Relaxed structures: SrMg4Ge3

In SrMg4Ge3, one Sr atom in 4 was replaced by K, Ca or Ba. All runs used one cell of 32 atoms, in which the atoms and the lattice relaxed.

K substituting for Sr in SrMg4Ge3 (P4/mmm), 1 in 4, relaxed in r2SCAN:
{"group": "I4/mmm", "cell": {"a": 9.104, "c": 17.533}, "sites": [["Ge", "4d", 0, 0.5, 0.25], ["Ge", "4e", 0, 0, 0.2477], ["Ge", "16m", 0.2468, 0.2468, 0.4279], ["K", "2a", 0, 0, 0], ["Mg", "16n", 0, 0.2486, 0.34], ["Mg", "16n", 0, 0.2493, 0.157], ["Sr", "2b", 0, 0, 0.5], ["Sr", "4c", 0, 0.5, 0]]}

K substituting for Sr in SrMg4Ge3 (P4/mmm), 1 in 4, relaxed in PBEsol:
{"group": "I4/mmm", "cell": {"a": 9.06, "c": 17.537}, "sites": [["Ge", "4d", 0, 0.5, 0.25], ["Ge", "4e", 0, 0, 0.2477], ["Ge", "16m", 0.2467, 0.2467, 0.4285], ["K", "2a", 0, 0, 0], ["Mg", "16n", 0, 0.2485, 0.3397], ["Mg", "16n", 0, 0.2498, 0.1573], ["Sr", "2b", 0, 0, 0.5], ["Sr", "4c", 0, 0.5, 0]]}

Ca substituting for Sr in SrMg4Ge3 (P4/mmm), 1 in 4, relaxed in r2SCAN:
{"group": "I4/mmm", "cell": {"a": 9.042, "c": 17.549}, "sites": [["Ca", "2a", 0, 0, 0], ["Ge", "4d", 0, 0.5, 0.25], ["Ge", "4e", 0, 0, 0.2517], ["Ge", "16m", 0.2484, 0.2484, 0.0723], ["Mg", "16n", 0, 0.2484, 0.1592], ["Mg", "16n", 0, 0.2511, 0.3411], ["Sr", "2b", 0, 0, 0.5], ["Sr", "4c", 0, 0.5, 0]]}

Ca substituting for Sr in SrMg4Ge3 (P4/mmm), 1 in 4, relaxed in PBEsol:
{"group": "I4/mmm", "cell": {"a": 9.001, "c": 17.541}, "sites": [["Ca", "2a", 0, 0, 0], ["Ge", "4d", 0, 0.5, 0.25], ["Ge", "4e", 0, 0, 0.2517], ["Ge", "16m", 0.2484, 0.2484, 0.0714], ["Mg", "16n", 0, 0.2482, 0.1595], ["Mg", "16n", 0, 0.2509, 0.341], ["Sr", "2b", 0, 0, 0.5], ["Sr", "4c", 0, 0.5, 0]]}

Ba substituting for Sr in SrMg4Ge3 (P4/mmm), 1 in 4, relaxed in r2SCAN:
{"group": "I4/mmm", "cell": {"a": 9.124, "c": 17.529}, "sites": [["Ba", "2a", 0, 0, 0], ["Ge", "4d", 0, 0.5, 0.25], ["Ge", "4e", 0, 0, 0.2474], ["Ge", "16m", 0.2478, 0.2478, 0.4269], ["Mg", "16n", 0, 0.2487, 0.3402], ["Mg", "16n", 0, 0.2518, 0.1588], ["Sr", "2b", 0, 0, 0.5], ["Sr", "4c", 0, 0.5, 0]]}

Ba substituting for Sr in SrMg4Ge3 (P4/mmm), 1 in 4, relaxed in PBEsol:
{"group": "I4/mmm", "cell": {"a": 9.084, "c": 17.477}, "sites": [["Ba", "2a", 0, 0, 0], ["Ge", "4d", 0, 0.5, 0.25], ["Ge", "4e", 0, 0, 0.2473], ["Ge", "16m", 0.2477, 0.2477, 0.4278], ["Mg", "16n", 0, 0.2487, 0.3399], ["Mg", "16n", 0, 0.2519, 0.1587], ["Sr", "2b", 0, 0, 0.5], ["Sr", "4c", 0, 0.5, 0]]}
